Relaxed surfaces of ZnBeGa2Li2As4 (P-4m2)

Miller indices refer to the conventional cell with roughly a = 4.0 Å, c = 11.2 Å. A slab's termination, or an adsorbate's site, needn't be the most stable one. Unless it was free, the lattice is the bulk crystal's, which may come from another functional.

A (100) slab (12 As, 3 Be, 6 Ga, 6 Li and 3 Zn atoms), relaxed in r2SCAN+rVV10 with the first 10 atoms held:
30
Lattice="4.0191 0 0 0 11.2467 0 0 0 24.1077" pbc="T T F"
Zn 0 0 11.049
As 2.01 1.417 11.049
Li 0 2.897 11.049
Be 0 5.623 11.049
As 2.01 6.805 11.049
Li 0 8.35 11.049
Ga 2.01 2.923 13.059
As 0 4.442 13.059
Ga 2.01 8.324 13.059
As 0 9.83 13.059
Li 0 8.481 6.622
Li 0 3.144 6.685
As 2.01 1.604 6.892
As 2.01 6.876 6.95
Zn 0 0.46 7.562
Be 0 6.02 7.614
Ga 2.01 2.902 8.997
Ga 2.01 8.292 8.988
As 0 9.776 8.98
As 0 4.393 9.081
Li 0 2.843 15.024
As 2.01 1.377 15.088
Be 0 5.599 15.071
As 2.01 6.807 15.078
Li 0 8.341 15.08
Zn 0 11.168 15.186
Ga 2.01 3.26 16.705
Ga 2.01 8.638 16.781
As 0 4.517 17.127
As 0 9.858 17.332

A (114) slab (24 As, 6 Be, 12 Ga, 12 Li and 6 Zn atoms), relaxed in r2SCAN+rVV10:
60
Lattice="5.6838 0 0 0 15.991 0 0 0 24.3728" pbc="T T F"
Li 5.612 5.793 6.707
As 1.416 7.87 6.791
Li 5.478 14.111 6.841
As 1.55 3.803 7.096
As 1.369 12.08 7.111
As 1.28 0.112 7.207
Zn 2.447 9.891 7.52
Ga 2.605 5.993 7.631
Be 2.518 1.843 7.719
Ga 2.494 14.171 7.794
Zn 0.198 7.962 8.965
As 4.324 1.728 9.078
Ga 0.094 3.809 9.11
As 4.316 9.907 9.107
Li 3.008 3.869 9.218
As 4.462 5.944 9.185
Ga 0.036 12.004 9.204
Li 2.902 11.969 9.211
Be 0.087 15.893 9.187
As 4.35 14.081 9.386
As 1.484 7.909 11.112
As 1.476 15.73 11.078
Li 0.046 1.822 11.179
Ga 2.9 1.814 11.189
As 1.485 3.887 11.209
Zn 2.917 5.908 11.161
Li 0.036 9.946 11.183
Ga 2.909 9.964 11.221
Be 2.883 13.887 11.225
As 1.462 12.037 11.313
Be 0.041 11.863 13.148
As 4.304 13.714 13.06
Zn 0.075 3.851 13.211
As 4.327 5.872 13.163
Ga 0.058 7.945 13.184
Li 2.887 7.937 13.194
Ga 0.067 15.786 13.151
Li 2.878 15.804 13.189
As 4.326 1.85 13.261
As 4.317 10.02 13.295
As 1.508 11.669 14.987
As 1.62 3.815 15.188
Li 0.166 5.89 15.155
Be 2.929 9.857 15.185
Ga 2.878 13.746 15.169
Li 0.06 13.781 15.162
Ga 2.935 5.95 15.262
As 1.482 8.031 15.295
As 1.474 15.843 15.266
Zn 3.04 1.797 15.408
Ga 5.336 11.579 16.578
Ga 5.447 3.767 16.742
Be 5.359 7.917 16.654
Zn 5.289 15.859 16.853
As 4.122 9.647 17.165
As 4.392 5.956 17.277
As 4.211 13.67 17.262
Li 2.636 11.639 17.532
As 4.258 1.889 17.582
Li 2.77 3.966 17.666

A (201) slab (24 As, 6 Be, 12 Ga, 12 Li and 6 Zn atoms), relaxed in r2SCAN+rVV10 with the first 22 atoms held:
60
Lattice="4.0191 0 0 0 22.8497 0 0 0 25.7214" pbc="T T F"
As 0 15.091 10.779
Be 0 4.829 10.986
As 2.01 5.992 11.194
Li 0 7.513 11.466
Ga 2.01 18.912 11.461
As 0 20.394 11.726
Zn 0 10.364 11.976
As 2.01 11.759 12.225
Ga 2.01 1.817 12.49
Li 0 13.216 12.485
As 0 3.312 12.757
Be 0 15.9 12.965
As 2.01 17.063 13.172
Ga 2.01 7.133 13.44
Li 0 18.584 13.444
As 0 8.616 13.704
Zn 0 21.436 13.954
As 2.01 22.831 14.203
Li 0 1.438 14.463
Ga 2.01 12.889 14.468
As 0 14.384 14.735
Be 0 4.122 14.943
As 2.01 6.768 7.147
Li 0 8.42 7.124
Be 0 5.801 7.533
As 0 21.207 7.483
Ga 2.01 19.908 7.752
As 2.01 12.65 8.157
Li 0 14.148 8.222
Zn 0 11.401 8.628
Ga 2.01 2.643 8.813
As 0 3.959 8.754
As 2.01 17.777 9.039
Ga 2.01 7.799 9.406
Be 0 16.841 9.531
Li 0 19.421 9.453
As 0 9.256 9.669
Zn 0 22.075 9.882
As 2.01 0.641 10.155
Ga 2.01 13.582 10.454
Li 0 2.065 10.624
As 2.01 5.297 15.132
Li 0 6.802 15.43
Ga 2.01 18.172 15.529
As 0 19.643 15.706
Zn 0 9.592 16.05
As 2.01 11.024 16.193
Li 0 12.5 16.409
Ga 2.01 1.248 16.47
As 0 2.697 16.664
Be 0 15.28 16.913
Ga 2.01 6.792 17.143
As 2.01 16.42 17.18
Zn 0 21.364 17.401
As 0 7.885 17.908
Li 0 17.811 17.863
Ga 2.01 12.631 18.125
As 2.01 22.37 18.247
Li 0 1.064 18.679
As 0 13.78 18.741

A (101) slab (12 As, 3 Be, 6 Ga, 6 Li and 3 Zn atoms), relaxed in r2SCAN+rVV10 with the first 10 atoms held:
30
Lattice="4.0191 0 0 0 11.9433 0 0 0 24.9371" pbc="T T F"
Be 0 3.943 10.815
As 2.01 5.055 11.212
Li 0 6.511 11.732
Ga 2.01 0.724 11.798
As 0 2.154 12.309
Zn 0 9.238 12.707
As 2.01 10.573 13.184
Ga 2.01 5.809 13.616
Li 0 0.023 13.682
As 0 7.228 14.122
As 2.01 6.481 7.27
Be 0 5.453 7.51
Li 0 8.07 7.533
Ga 2.01 2.187 8.091
As 0 3.468 8.459
As 2.01 0.014 9.21
Zn 0 10.663 9.401
Ga 2.01 7.078 9.683
Li 0 1.428 9.97
As 0 8.475 10.208
Be 0 2.551 14.735
As 2.01 3.714 15.013
Li 0 5.191 15.563
Ga 2.01 11.305 15.657
As 0 0.787 16.107
Zn 0 7.957 16.608
As 2.01 9.309 17.053
Ga 2.01 4.927 17.243
Li 0 10.735 17.825
As 0 5.896 18.136

A (100) slab (24 As, 6 Be, 12 Ga, 12 Li and 6 Zn atoms), relaxed in r2SCAN+rVV10:
60
Lattice="4.0191 0 0 0 22.4934 0 0 0 26.1172" pbc="T T F"
Li 0 8.388 6.554
Li 0 3.109 6.688
As 2.01 1.52 6.922
As 2.01 6.746 6.936
Zn 0 0.382 7.549
Be 0 5.944 7.621
As 0 9.777 8.733
Ga 2.01 8.303 8.9
Ga 2.01 2.836 9.012
As 0 15.801 9.004
As 0 20.93 8.993
As 0 4.312 9.11
Ga 2.01 14.531 9.407
Ga 2.01 19.666 9.384
Zn 0 11.157 10.735
Li 0 8.316 10.812
As 2.01 6.749 11.002
As 2.01 12.605 10.958
As 2.01 1.319 11.056
Li 0 2.8 11.071
Be 0 5.568 11.063
Li 0 14.054 11.071
Be 0 16.784 11.101
As 2.01 18.002 11.15
Zn 0 22.399 11.154
Li 0 19.541 11.279
Ga 2.01 8.329 12.891
As 0 9.826 12.898
As 0 4.354 13.043
Ga 2.01 14.069 13.043
Ga 2.01 2.823 13.075
As 0 15.601 13.074
Ga 2.01 19.575 13.227
As 0 21.072 13.219
Li 0 8.294 14.838
Li 0 2.807 15.046
Be 0 5.538 15.016
As 2.01 6.755 14.967
Zn 0 11.152 14.963
Li 0 14.047 15.046
As 2.01 12.566 15.061
Be 0 16.815 15.054
As 2.01 17.996 15.115
As 2.01 1.358 15.159
Li 0 19.562 15.305
Zn 0 22.404 15.382
Ga 2.01 3.285 16.711
Ga 2.01 8.419 16.733
As 0 15.558 17.008
As 0 4.554 17.113
As 0 9.683 17.125
Ga 2.01 14.082 17.105
Ga 2.01 19.55 17.217
As 0 21.024 17.384
Be 0 17.19 18.496
Zn 0 11.629 18.569
As 2.01 12.767 19.195
As 2.01 17.993 19.181
Li 0 14.355 19.43
Li 0 19.634 19.563
